Relaxed point defects in Ta4N5 (I4/m)

Each is one defect in a periodic cell, named by the atoms that it adds and removes. Nearby atoms may have rearranged, and its site needn't be the most stable one. Unless it was free, the lattice is the bulk crystal's, which may come from another functional.

O in place of one N atom (N39OTa32), relaxed in r2SCAN:
72
Lattice="-6.8619 6.8619 0 -6.8619 -6.8619 0 6.8619 0 8.5343" pbc="T T T"
Ta -6.174 -5.016 0
N -8.167 -4.064 0
O -5.582 -2.831 0
Ta -7.634 -1.951 0
N -9.647 -1.307 0
N -2.817 -1.326 0
Ta -11.748 -0.735 0
Ta -4.906 -0.672 0
N -6.877 -0.007 0
Ta -8.809 0.737 0
Ta -1.948 0.731 0
N -10.932 1.326 0
N -4.066 1.3 0
Ta -6.145 1.93 0
N -8.178 2.801 0
N -5.547 4.056 0
Ta -7.611 4.9 0
N -6.864 6.818 0
Ta -4.154 -5.383 2.116
N -6.217 -4.719 2.125
N -3.439 -3.435 2.126
N -7.464 -2.113 2.11
Ta -2.707 -1.491 2.116
N -4.751 -0.615 2.111
N -8.975 0.627 2.128
N -2.122 0.635 2.138
N -6.239 2.122 2.129
Ta -8.35 2.712 2.144
Ta -1.487 2.716 2.128
N -3.435 3.434 2.132
Ta -5.379 4.166 2.096
Ta -5.361 -2.69 2.231
N -0.634 -2.118 2.152
Ta -9.559 -1.492 2.161
Ta -4.158 1.493 2.153
N -4.73 6.225 2.16
Ta -7.58 -1.941 4.227
N -2.796 -1.308 4.248
Ta -4.918 -0.716 4.213
N -5.539 4.06 4.23
N -4.059 -5.547 4.251
N -1.313 -4.058 4.275
N -5.539 -2.802 4.304
Ta -0.718 -1.941 4.307
Ta 1.944 -0.716 4.321
N -6.862 0.001 4.255
N -0.001 0.001 4.279
Ta -8.803 0.728 4.255
Ta -1.941 0.728 4.279
N -4.059 1.315 4.283
Ta -6.14 1.934 4.252
Ta 0.722 1.934 4.282
N -1.313 2.804 4.259
N -2.796 5.554 4.287
Ta 1.501 -2.69 6.303
N -2.122 -6.227 6.397
Ta -1.487 -4.146 6.407
N -3.435 -3.428 6.403
Ta -5.379 -2.696 6.438
N -0.602 -2.113 6.425
Ta -2.697 -1.492 6.374
N -4.73 -0.637 6.375
N 2.111 -0.615 6.424
N -2.114 0.627 6.406
Ta -4.154 1.478 6.419
Ta 2.704 1.493 6.381
N -6.217 2.143 6.409
N 0.623 2.122 6.405
Ta -1.488 2.712 6.391
N -3.439 3.427 6.408
N -0.634 4.744 6.383
Ta -2.707 5.371 6.418

One interstitial He atom (HeN40Ta32), relaxed in r2SCAN with the lattice free:
73
Lattice="-6.8674 6.8675 0.0001 6.8674 6.8675 0 0 6.8675 -8.5397" pbc="T T T"
Ta 0.736 8.792 -8.525
N -1.282 9.643 -8.524
He -3.425 10.282 -8.525
N 1.326 10.907 -8.524
Ta -0.713 11.769 -8.525
N -2.787 12.424 -8.525
N 4.067 12.399 -8.525
Ta -4.916 12.996 -8.523
Ta 1.951 12.989 -8.526
N -6.859 13.718 -8.525
N 0.009 13.713 -8.525
Ta -1.931 14.441 -8.524
Ta 4.931 14.438 -8.526
N -4.048 15.034 -8.525
N 2.803 15.007 -8.525
Ta 0.728 15.658 -8.525
N -1.309 16.527 -8.526
N 1.3 17.787 -8.526
Ta -0.716 18.645 -8.525
N -2.11 7.477 -6.394
Ta 2.72 8.337 -6.397
N 0.639 8.967 -6.388
Ta -1.481 9.558 -6.372
N 3.443 10.281 -6.391
Ta -5.372 11.008 -6.38
Ta 1.5 11.003 -6.392
N -0.62 11.598 -6.392
N 6.245 11.596 -6.387
Ta -2.699 12.229 -6.378
Ta 4.164 12.225 -6.394
N -4.74 13.086 -6.39
N 2.128 13.085 -6.389
N -2.111 14.347 -6.385
Ta 2.718 15.205 -6.375
N 0.638 15.835 -6.392
Ta -1.48 16.426 -6.4
N -3.426 10.284 -6.334
Ta 1.951 6.124 -4.257
N 0.009 6.848 -4.255
Ta -1.934 7.573 -4.266
N 2.813 8.159 -4.263
Ta 0.733 8.79 -4.251
N 5.566 9.652 -4.265
N 1.319 10.912 -4.261
Ta -0.715 11.773 -4.263
N 4.072 12.405 -4.263
Ta 1.951 12.992 -4.253
N 0.008 13.716 -4.255
Ta 0.733 15.658 -4.26
Ta -0.716 4.905 -4.247
N -4.054 8.159 -4.247
N -1.302 9.653 -4.245
N -5.549 10.912 -4.25
N -2.795 12.406 -4.247
Ta -1.935 14.441 -4.244
N 3.442 10.285 -2.177
Ta 1.5 4.136 -2.117
N -0.619 4.73 -2.118
Ta -2.699 5.362 -2.134
N 2.127 6.218 -2.122
N -2.111 7.48 -2.124
N 4.758 7.476 -2.117
Ta -4.148 8.336 -2.114
Ta 2.719 8.339 -2.135
N -6.229 8.967 -2.123
N 0.638 8.967 -2.119
Ta -1.48 9.559 -2.112
Ta 5.387 9.558 -2.136
N -3.424 10.28 -2.119
Ta 1.496 11.008 -2.132
N -0.623 11.596 -2.123
Ta -2.704 12.224 -2.115
N 2.128 13.086 -2.119

One interstitial H atom (HN40Ta32), relaxed in r2SCAN with the lattice free:
73
Lattice="-6.8684 6.8684 0 6.8684 6.8684 0 0 -6.8684 -8.5377" pbc="T T T"
Ta 1.5 -2.73 -6.412
N -0.624 -2.135 -6.424
Ta -2.705 -1.508 -6.435
N 2.127 -0.645 -6.422
N -2.112 0.615 -6.422
N 4.756 0.617 -6.424
Ta -4.146 1.477 -6.412
Ta 2.72 1.478 -6.435
N -6.231 2.104 -6.422
N 0.64 2.105 -6.424
Ta -1.484 2.7 -6.412
Ta 5.383 2.697 -6.435
N -3.427 3.419 -6.433
N 3.442 3.419 -6.426
Ta 1.501 4.141 -6.435
N -0.622 4.734 -6.422
Ta -2.708 5.361 -6.412
N 2.127 6.221 -6.424
Ta -0.701 -1.96 -4.301
Ta 1.946 -0.745 -4.292
N 0.008 -0.015 -4.297
Ta -1.931 0.715 -4.292
N -4.043 1.331 -4.285
N 2.802 1.291 -4.291
Ta 0.716 1.93 -4.301
N -1.338 2.803 -4.285
N 5.57 2.779 -4.291
N -5.515 4.035 -4.285
N 1.314 4.059 -4.291
Ta -0.722 4.915 -4.292
N -2.811 5.508 -4.285
N 4.082 5.547 -4.291
Ta 1.953 6.145 -4.301
N 0.008 6.854 -4.297
Ta -1.937 7.562 -4.301
Ta 0.737 8.792 -4.292
N -2.103 0.594 -2.155
Ta 2.702 1.477 -2.15
N 0.661 2.097 -2.156
Ta -1.39 2.651 -2.17
N 3.442 3.419 -2.158
Ta -5.463 4.187 -2.17
Ta 1.499 4.159 -2.15
N -0.602 4.743 -2.155
N 6.222 4.741 -2.156
Ta 4.182 5.362 -2.15
Ta -2.658 5.456 -2.17
N -4.75 6.244 -2.155
N 2.12 6.2 -2.156
N -2.105 7.507 -2.156
Ta 2.674 8.251 -2.17
N 0.617 8.964 -2.155
Ta -1.484 9.548 -2.15
N -3.427 3.419 -1.958
H -3.427 3.419 -0.926
Ta 0.725 1.931 -0.008
N -1.317 2.796 -0.027
N 1.319 4.054 -0.019
Ta -0.716 4.916 -0.014
N -2.803 5.529 -0.027
N 4.076 5.542 -0.019
Ta -4.924 6.13 -0.014
Ta 1.954 6.136 -0.008
N -6.861 6.854 -0.016
N 0.008 6.854 -0.016
Ta -1.939 7.571 -0.008
Ta 4.939 7.577 -0.014
N -4.061 8.165 -0.019
N 2.819 8.178 -0.027
Ta 0.731 8.791 -0.014
N -1.304 9.653 -0.019
N 1.332 10.911 -0.027
Ta -0.71 11.776 -0.008

One interstitial B atom (BN40Ta32), relaxed in r2SCAN with the lattice free:
73
Lattice="-6.8702 6.8842 -0.035 6.8438 6.8578 0.0005 6.8349 0.0083 -8.5586" pbc="T T T"
N 8.098 4.115 -8.556
N 4.041 5.589 -8.566
Ta 1.97 6.114 -8.559
N 0.03 6.833 -8.589
N 5.534 9.656 -8.571
Ta 6.069 11.765 -8.566
Ta 7.491 1.968 -8.539
Ta 11.833 7.534 -8.516
N 9.766 8.513 -8.533
B 3.794 2.762 -8.066
N 3.468 3.343 -6.727
Ta 1.468 4.204 -6.496
N 6.197 4.704 -6.462
N 8.94 6.191 -6.462
N 4.715 7.504 -6.48
Ta 2.683 8.359 -6.486
N 7.467 8.971 -6.464
N 3.403 10.309 -6.462
Ta 4.151 12.25 -6.48
N 4.73 0.598 -6.382
Ta 5.528 2.605 -6.448
Ta 8.327 4.164 -6.383
Ta 4.098 5.419 -6.406
N 2.06 6.297 -6.418
N 0.68 8.984 -6.399
Ta 5.355 9.571 -6.41
N 6.212 11.61 -6.433
Ta 9.419 8.198 -6.301
N 2.8 1.361 -4.252
N 5.556 2.787 -4.29
N 1.308 4.059 -4.327
Ta -0.725 4.937 -4.316
Ta 6.105 4.902 -4.292
N 4.032 5.493 -4.32
Ta 1.938 6.14 -4.284
Ta 8.78 6.17 -4.303
N 6.824 6.843 -4.292
N -0.005 6.868 -4.291
Ta -1.945 7.587 -4.282
Ta 4.888 7.567 -4.32
N 2.774 8.172 -4.332
Ta 7.542 8.797 -4.296
N 5.497 9.659 -4.326
N 1.287 10.962 -4.304
N 4.029 12.435 -4.319
Ta 0.699 8.81 -4.244
Ta 5.355 9.551 -2.258
Ta 2.709 1.486 -2.176
Ta 1.488 4.157 -2.161
N -0.638 4.738 -2.184
Ta -2.728 5.373 -2.168
Ta 4.163 5.394 -2.215
N 2.112 6.234 -2.169
N -2.129 7.484 -2.192
Ta 2.665 8.346 -2.185
N 0.577 8.966 -2.181
Ta -1.53 9.582 -2.163
N 3.411 10.29 -2.224
Ta 1.471 11.01 -2.174
N 2.094 13.084 -2.186
N 0.628 2.139 -2.132
N 3.418 3.446 -2.142
N 6.218 4.727 -2.135
N 4.712 7.509 -2.134
N -1.675 2.926 -0.08
Ta -0.738 4.98 -0.071
Ta 1.958 6.116 -0.064
Ta -1.985 7.629 -0.088
N -4.154 8.183 -0.053
Ta 0.737 8.814 -0.092
N 1.303 10.927 -0.059
N 4.067 5.545 -0.041
N -0.024 6.882 -0.048

One interstitial Mg atom (MgN40Ta32), relaxed in r2SCAN with the lattice free:
73
Lattice="-6.8575 6.8575 0 6.8575 6.8575 0 0 -6.8575 -8.5947" pbc="T T T"
N -1.28 -4.056 -8.578
N 4.07 -1.292 -8.578
N -4.044 1.294 -8.578
N 1.306 4.057 -8.578
Ta -0.734 -1.976 -8.524
Ta 1.99 -0.746 -8.524
Ta -1.964 0.748 -8.524
Ta 0.76 1.978 -8.524
Ta 1.501 -2.705 -6.508
Ta -2.693 -1.487 -6.508
N 4.762 0.625 -6.494
Ta 2.719 1.489 -6.508
N -6.22 2.109 -6.494
Ta -1.475 2.707 -6.508
N -3.416 3.43 -6.452
N 3.442 3.43 -6.452
N -0.611 4.75 -6.494
N 2.121 6.234 -6.493
N -0.611 -2.107 -6.41
N 2.121 -0.623 -6.41
N -2.095 0.625 -6.41
Ta -4.139 1.489 -6.395
N 0.637 2.109 -6.41
Ta 5.382 2.707 -6.395
Ta 1.501 4.153 -6.395
Ta -2.693 5.37 -6.395
Ta -0.734 4.881 -4.379
Ta 1.99 6.111 -4.379
Ta -1.964 7.605 -4.379
Ta 0.76 8.835 -4.379
Ta -0.723 -1.939 -4.273
Ta 1.952 -0.735 -4.273
N 0.013 0.001 -4.278
Ta -1.927 0.736 -4.273
N -4.035 1.325 -4.278
N 2.814 1.294 -4.325
Ta 0.748 1.94 -4.273
N -1.28 2.802 -4.325
N 5.546 2.811 -4.278
N 1.337 4.048 -4.278
N -5.551 4.057 -4.325
N -2.797 5.534 -4.278
N 4.07 5.565 -4.325
N 0.013 6.858 -4.282
N -2.095 0.631 -2.154
Ta 2.717 1.46 -2.154
N 0.643 2.108 -2.154
Ta -1.447 2.705 -2.154
N -3.416 3.43 -2.154
N 3.442 3.43 -2.154
Ta 1.527 4.117 -2.154
Ta -5.385 4.154 -2.154
N -0.61 4.799 -2.154
N 6.241 4.751 -2.154
Ta -2.729 5.344 -2.154
Ta 4.166 5.399 -2.154
N -4.737 6.229 -2.154
N 2.072 6.235 -2.154
Mg 0.013 6.858 -2.154
N -2.047 7.481 -2.154
Ta 2.754 8.372 -2.154
N 0.636 8.918 -2.154
Ta -1.501 9.6 -2.154
N 0.013 0.001 -0.031
Ta 0.748 1.94 -0.035
N 1.337 4.048 -0.031
N -2.797 5.534 -0.031
Ta -4.905 6.123 -0.035
N 0.013 6.858 -0.027
Ta 4.931 7.594 -0.035
N 2.823 8.182 -0.031
N -1.311 9.668 -0.031
Ta -0.723 11.776 -0.035

One interstitial O atom (N40OTa32), relaxed in r2SCAN with the lattice free:
73
Lattice="-6.919 6.9274 0.0111 6.8852 6.8937 -0.0402 -6.8698 0.035 -8.4892" pbc="T T T"
Ta -7.664 4.978 -8.455
Ta -11.811 6.255 -8.481
N -13.762 6.981 -8.477
N -4.068 8.248 -8.505
N -10.979 8.295 -8.482
N -8.193 9.758 -8.5
Ta -8.855 7.678 -8.448
N -7.045 6.864 -8.074
N -6.269 2.16 -6.385
N -3.408 3.48 -6.373
Ta -5.353 4.187 -6.371
N -0.611 4.792 -6.393
Ta -9.632 5.414 -6.352
Ta -2.689 5.435 -6.404
N -4.712 6.27 -6.417
N -2.136 7.554 -6.403
Ta -4.174 8.433 -6.383
N -6.248 9.104 -6.386
Ta -1.512 9.641 -6.383
Ta -8.381 9.678 -6.376
N -3.464 10.375 -6.398
Ta -5.417 11.128 -6.405
N -4.776 13.218 -6.411
Ta -4.176 1.543 -6.34
N -7.542 4.735 -6.336
N -9.103 7.598 -6.322
N -5.554 4.142 -4.268
N -2.801 5.627 -4.262
Ta -4.929 6.234 -4.256
Ta 1.942 6.189 -4.337
N 0.008 6.917 -4.264
N -6.89 6.951 -4.272
Ta -1.933 7.652 -4.25
N -4.066 8.268 -4.273
Ta 0.706 8.883 -4.325
N -1.322 9.754 -4.282
N -5.601 11.025 -4.252
N -2.789 12.517 -4.281
N -4.082 1.318 -4.222
N -1.284 2.827 -4.244
Ta -7.582 4.999 -4.236
Ta -0.725 4.962 -4.236
Ta -8.843 7.663 -4.225
Ta -6.162 8.895 -4.226
N 2.379 6.063 -2.262
Ta 1.547 4.123 -2.154
N 0.629 9.347 -2.25
N -0.584 11.75 -2.161
N -2.181 0.687 -2.118
Ta -1.557 2.82 -2.123
N -3.497 3.386 -2.133
Ta -5.349 4.291 -2.14
N -0.598 4.778 -2.106
Ta -2.733 5.394 -2.143
N -4.755 6.346 -2.126
N -2.13 7.571 -2.11
Ta 2.562 8.258 -2.137
Ta -4.164 8.425 -2.146
N -6.295 9.035 -2.12
Ta -1.465 9.649 -2.147
N -3.426 10.37 -2.133
Ta -2.655 12.268 -2.135
O 0.89 7.356 -1.411
Ta 1.855 6.228 -0.059
Ta 0.736 1.986 -0.02
N -1.318 2.799 -0.005
N 1.284 4.134 -0.014
N -2.834 5.616 -0.003
N 4.069 5.581 -0.03
Ta 4.959 7.591 -0.047
Ta 0.672 8.806 -0.044
N 1.301 10.995 -0.032
Ta -0.703 11.878 -0.044

One interstitial F atom (FN40Ta32), relaxed in r2SCAN with the lattice free:
73
Lattice="-6.8967 6.8854 0.0511 6.9085 6.8973 0.0174 0.027 6.8483 -8.4801" pbc="T T T"
Ta 1.888 13.115 -8.452
N 1.11 11.018 -8.435
N 4.237 12.678 -8.419
Ta -1.966 14.527 -8.426
N -2.114 7.542 -6.359
Ta 2.754 8.403 -6.359
N 0.645 9.014 -6.366
N 3.486 10.353 -6.368
N 6.285 11.65 -6.351
N 2.166 13.132 -6.351
Ta 2.744 15.265 -6.36
Ta -1.501 9.641 -6.339
N -3.455 10.327 -6.298
Ta 1.53 11.042 -6.334
Ta -5.4 11.059 -6.331
N -0.628 11.662 -6.328
Ta -2.734 12.273 -6.302
Ta 4.215 12.295 -6.343
N -4.762 13.151 -6.307
N -2.114 14.406 -6.313
N 0.66 15.921 -6.316
Ta -1.467 16.49 -6.337
N -4.079 8.131 -4.276
Ta 0.77 8.827 -4.272
N -1.226 9.677 -4.259
Ta -0.723 4.935 -4.205
Ta 1.982 6.161 -4.24
N 0.038 6.876 -4.227
Ta -1.904 7.589 -4.23
N 2.844 8.207 -4.219
N 5.6 9.713 -4.239
N -5.601 10.979 -4.166
N 1.331 10.96 -4.223
Ta -0.7 11.862 -4.222
N 4.097 12.461 -4.231
Ta 1.958 13.043 -4.221
N 0.014 13.797 -4.199
Ta -1.943 14.524 -4.188
Ta 0.745 15.739 -4.164
N -2.777 12.506 -4.143
N -3.354 10.205 -2.558
Ta -4.169 8.372 -2.18
Ta -1.455 9.56 -2.157
Ta 1.628 4.12 -2.081
N -0.611 4.777 -2.11
Ta -2.748 5.401 -2.136
N 2.191 6.216 -2.069
N -2.143 7.52 -2.098
N 4.772 7.529 -2.117
Ta 2.752 8.382 -2.064
N -6.251 9.035 -2.067
N 0.666 9.016 -2.115
Ta 5.407 9.675 -2.1
N 3.44 10.349 -2.105
Ta 1.488 11.068 -2.081
N -0.639 11.625 -2.093
N 2.123 13.149 -2.087
Ta -2.73 12.167 -1.994
F 3.208 3.991 -0.59
N 0.012 0.051 -0.02
Ta 0.735 2.006 0.002
N -1.361 2.878 0.015
Ta -0.822 4.952 0.018
N -2.86 5.619 0.027
Ta -4.94 6.194 0.037
N -0.07 6.914 0.029
Ta 5.006 7.71 -0.006
N -4.107 8.225 0.008
N 2.839 8.266 0.029
Ta 0.719 8.849 0.02
N -1.298 9.736 0.003
N 1.356 10.98 0.045
Ta -0.666 11.89 0.054

One interstitial Cl atom (ClN40Ta32), relaxed in r2SCAN with the lattice free:
73
Lattice="-6.9042 6.9042 0 6.9042 6.9042 0 0 -6.9042 -8.5266" pbc="T T T"
Ta 0.718 -5.031 -8.505
Ta -5.029 -0.72 -8.505
Ta 5.029 0.716 -8.505
Ta -0.718 5.027 -8.505
N 0 6.902 -7.622
Ta 1.504 -2.699 -6.404
N -0.614 -2.124 -6.423
Ta -2.697 -1.506 -6.404
N 2.122 -0.616 -6.423
N -2.123 0.612 -6.423
N 4.673 0.663 -6.399
Ta -4.162 1.511 -6.421
Ta 2.697 1.502 -6.404
N 0.613 2.121 -6.423
N -6.24 2.229 -6.399
Ta -1.505 2.695 -6.404
Ta 5.391 2.741 -6.422
N -3.452 3.45 -6.424
N 3.452 3.45 -6.424
Ta 1.513 4.159 -6.421
N -0.665 4.672 -6.399
Ta -2.743 5.389 -6.421
N 2.23 6.238 -6.399
Ta -0.725 -1.956 -4.313
Ta 1.954 -0.727 -4.313
N 0 -0.002 -4.294
Ta -1.954 0.723 -4.313
N -4.093 1.317 -4.296
N 2.816 1.316 -4.275
Ta 0.725 1.952 -4.313
N -1.318 2.814 -4.275
N 5.585 2.81 -4.296
N -5.587 4.086 -4.275
N 1.319 4.091 -4.296
Ta -0.714 4.951 -4.276
N -2.812 5.583 -4.296
N 4.088 5.585 -4.275
Ta 1.951 6.188 -4.276
N 0 6.902 -4.33
Ta -1.951 7.616 -4.276
Ta 0.714 8.854 -4.276
N -2.28 0.687 -2.171
Ta 2.769 1.524 -2.164
N 0.688 2.278 -2.171
Ta -1.526 2.767 -2.164
Ta -5.379 4.133 -2.164
Ta 1.496 4.22 -2.151
N 6.216 4.622 -2.171
N -0.6 4.799 -2.157
Ta -2.682 5.406 -2.151
Ta 4.135 5.376 -2.164
N -4.625 6.214 -2.171
N 2.103 6.302 -2.157
N -2.103 7.502 -2.157
Ta 2.682 8.398 -2.151
N 0.6 9.006 -2.157
Ta -1.496 9.584 -2.151
N -3.452 3.45 -2.147
N 3.452 3.45 -2.147
Cl 0 -0.002 -1.444
N -1.285 2.797 -0.029
N 1.315 4.072 -0.013
Ta -0.699 4.937 -0.027
N -2.831 5.587 -0.013
N 4.105 5.618 -0.029
Ta 1.965 6.204 -0.027
N 0 6.902 -0.014
Ta -1.966 7.601 -0.027
N -4.105 8.187 -0.029
N 2.83 8.217 -0.013
Ta 0.698 8.868 -0.027
N -1.315 9.733 -0.013
N 1.284 11.007 -0.029

One interstitial C atom (CN40Ta32), relaxed in r2SCAN with the lattice free:
73
Lattice="-6.8925 6.8925 0 6.8925 6.8925 0 0 -6.8925 -8.5166" pbc="T T T"
Ta 0.751 -4.942 -8.498
N -1.226 -4.108 -8.512
N 1.338 -2.833 -8.506
Ta -0.702 -1.935 -8.515
N 4.056 -1.335 -8.506
N -2.781 -1.222 -8.512
Ta -4.954 -0.698 -8.515
Ta 1.947 -0.748 -8.498
N 0 0.003 -8.498
Ta 4.954 0.705 -8.515
Ta -1.947 0.755 -8.498
N 2.781 1.229 -8.512
N -4.056 1.341 -8.506
Ta 0.701 1.942 -8.515
N -1.338 2.84 -8.506
N 1.226 4.115 -8.512
Ta -0.751 4.949 -8.498
N 0 6.896 -8.498
N 3.446 3.45 -7.161
Ta 1.486 -2.746 -6.372
N -0.659 -2.153 -6.376
Ta -2.739 -1.567 -6.371
N 2.126 -0.622 -6.372
N -2.126 0.629 -6.372
N 4.736 0.662 -6.376
Ta -4.143 1.49 -6.372
Ta 2.738 1.573 -6.371
N -6.267 2.129 -6.372
N 0.658 2.16 -6.376
Ta 5.322 2.742 -6.371
Ta -1.486 2.753 -6.372
N -3.446 3.45 -6.372
Ta 1.57 4.158 -6.371
N -0.626 4.77 -6.372
Ta -2.75 5.41 -6.372
N 2.156 6.237 -6.376
C 3.446 3.45 -5.666
Ta -0.703 -1.934 -4.235
Ta 1.947 -0.749 -4.244
N 0 0.003 -4.247
Ta -1.947 0.756 -4.244
N 2.78 1.223 -4.227
N -4.056 1.341 -4.242
Ta 0.703 1.941 -4.235
N -1.337 2.84 -4.242
N 5.673 2.784 -4.227
N -5.556 4.059 -4.242
N 1.219 4.116 -4.227
Ta -0.753 4.949 -4.244
N -2.837 5.559 -4.242
N 4.112 5.677 -4.227
Ta 1.938 6.193 -4.235
N 0 6.896 -4.247
Ta -1.938 7.599 -4.235
Ta 0.752 8.843 -4.244
N 3.446 3.45 -2.166
N -2.13 0.64 -2.112
Ta 2.723 1.501 -2.114
N 0.636 2.136 -2.117
Ta -1.497 2.729 -2.116
N -3.446 3.45 -2.067
Ta -5.396 4.171 -2.116
Ta 1.497 4.172 -2.114
N -0.637 4.766 -2.112
N 6.256 4.764 -2.117
Ta -2.725 5.399 -2.116
Ta 4.169 5.398 -2.114
N -4.763 6.259 -2.112
N 2.132 6.26 -2.117
N -2.132 7.532 -2.117
Ta 2.725 8.393 -2.116
N 0.636 9.025 -2.113
Ta -1.498 9.62 -2.114

One interstitial S atom (N40STa32), relaxed in r2SCAN with the lattice free:
73
Lattice="-6.9076 6.9076 0 6.9076 6.9076 0 0 -6.9077 -8.5192" pbc="T T T"
N -0.008 6.903 -7.581
Ta 1.503 -2.707 -6.415
N -0.621 -2.127 -6.415
Ta -2.71 -1.516 -6.415
N 2.114 -0.617 -6.415
N -2.131 0.608 -6.415
N 4.667 0.663 -6.401
Ta -4.172 1.504 -6.406
Ta 2.694 1.507 -6.415
N 0.605 2.118 -6.415
N -6.248 2.228 -6.401
Ta -1.519 2.698 -6.415
Ta 5.391 2.74 -6.406
N -3.462 3.449 -6.419
N 3.446 3.449 -6.419
Ta 1.501 4.159 -6.406
N -0.676 4.67 -6.401
Ta -2.752 5.394 -6.406
N 2.225 6.236 -6.401
Ta -0.735 -1.957 -4.307
Ta 1.944 -0.731 -4.307
N -0.008 -0.004 -4.309
Ta -1.961 0.722 -4.307
N -4.105 1.316 -4.289
N 2.808 1.308 -4.278
Ta 0.718 1.948 -4.307
N -1.32 2.812 -4.278
N 5.579 2.807 -4.289
N -5.604 4.087 -4.278
N 1.312 4.092 -4.289
Ta -0.723 4.952 -4.279
N -2.819 5.583 -4.289
N 4.083 5.591 -4.278
Ta 1.944 6.188 -4.279
N -0.008 6.903 -4.324
Ta -1.96 7.618 -4.279
Ta 0.707 8.855 -4.279
N -2.29 0.681 -2.177
Ta 2.759 1.521 -2.161
N 0.678 2.278 -2.177
Ta -1.534 2.762 -2.161
Ta -5.39 4.136 -2.161
N 6.214 4.621 -2.177
N -0.611 4.796 -2.153
Ta 4.133 5.377 -2.161
N -4.634 6.218 -2.177
N 2.099 6.3 -2.153
N -2.115 7.506 -2.153
N 0.595 9.01 -2.153
N -3.462 3.449 -2.147
N 3.446 3.449 -2.147
Ta 1.492 4.219 -2.148
Ta -2.692 5.404 -2.148
Ta 2.676 8.403 -2.148
Ta -1.508 9.587 -2.148
S -0.008 -0.004 -1.392
Ta 0.699 1.859 -0.004
N -1.294 2.791 -0.025
N 1.318 4.083 -0.018
Ta -0.699 4.937 -0.022
N -2.829 5.578 -0.018
N 4.104 5.617 -0.025
Ta -5.052 6.196 -0.004
Ta 1.958 6.212 -0.022
N -0.008 6.903 -0.013
Ta -1.974 7.594 -0.022
Ta 5.036 7.61 -0.004
N -4.12 8.189 -0.025
N 2.813 8.229 -0.018
Ta 0.683 8.87 -0.022
N -1.334 9.724 -0.018
N 1.278 11.015 -0.025
Ta -0.715 11.947 -0.004
